Relaxed crystal structures

FeAs2O6 (P-31m), relaxed in HSE06:
{"group": "P-31m", "cell": {"a": 4.777, "c": 4.616}, "sites": [["Fe", "1a", 0, 0, 0], ["As", "2d", "1/3", "2/3", 0.5], ["O", "6k", 0.3655, 0, 0.2825]]}

Mn(IO3)2 (P21), relaxed in HSE06:
{"group": "P2_1", "cell": {"a": 5.639, "b": 5.36, "c": 9.613, "beta": 90.46}, "sites": [["Mn", "2a", 0.228, 0, 0.2454], ["I", "2a", 0.2658, 0.5756, 0.564], ["I", "2a", 0.2761, 0.1051, 0.8979], ["O", "2a", 0.0055, 0.2245, 0.3815], ["O", "2a", 0.1043, 0.291, 0.7769], ["O", "2a", 0.1535, 0.21, 0.06], ["O", "2a", 0.3391, 0.7746, 0.4191], ["O", "2a", 0.4515, 0.7816, 0.1009], ["O", "2a", 0.4661, 0.7149, 0.6892]]}

Fe2WO6 (Pbcn), relaxed in HSE06:
{"group": "Pbcn", "cell": {"a": 4.568, "b": 16.701, "c": 4.955}, "sites": [["Fe", "4c", 0, 0.0561, 0.25], ["Fe", "4c", 0, 0.7255, 0.25], ["W", "4c", 0, 0.3861, 0.25], ["O", "8d", 0.2224, 0.2974, 0.0831], ["O", "8d", 0.2266, 0.3743, 0.5682], ["O", "8d", 0.2379, 0.0415, 0.5957]]}

Fe2WO6 (P42/mnm), relaxed in HSE06:
{"group": "P4_2/mnm", "cell": {"a": 4.627, "c": 8.942}, "sites": [["Fe", "4e", 0, 0, 0.335], ["W", "2a", 0, 0, 0], ["O", "4f", 0.2939, 0.2939, 0], ["O", "8j", 0.3055, 0.3055, 0.3418]]}
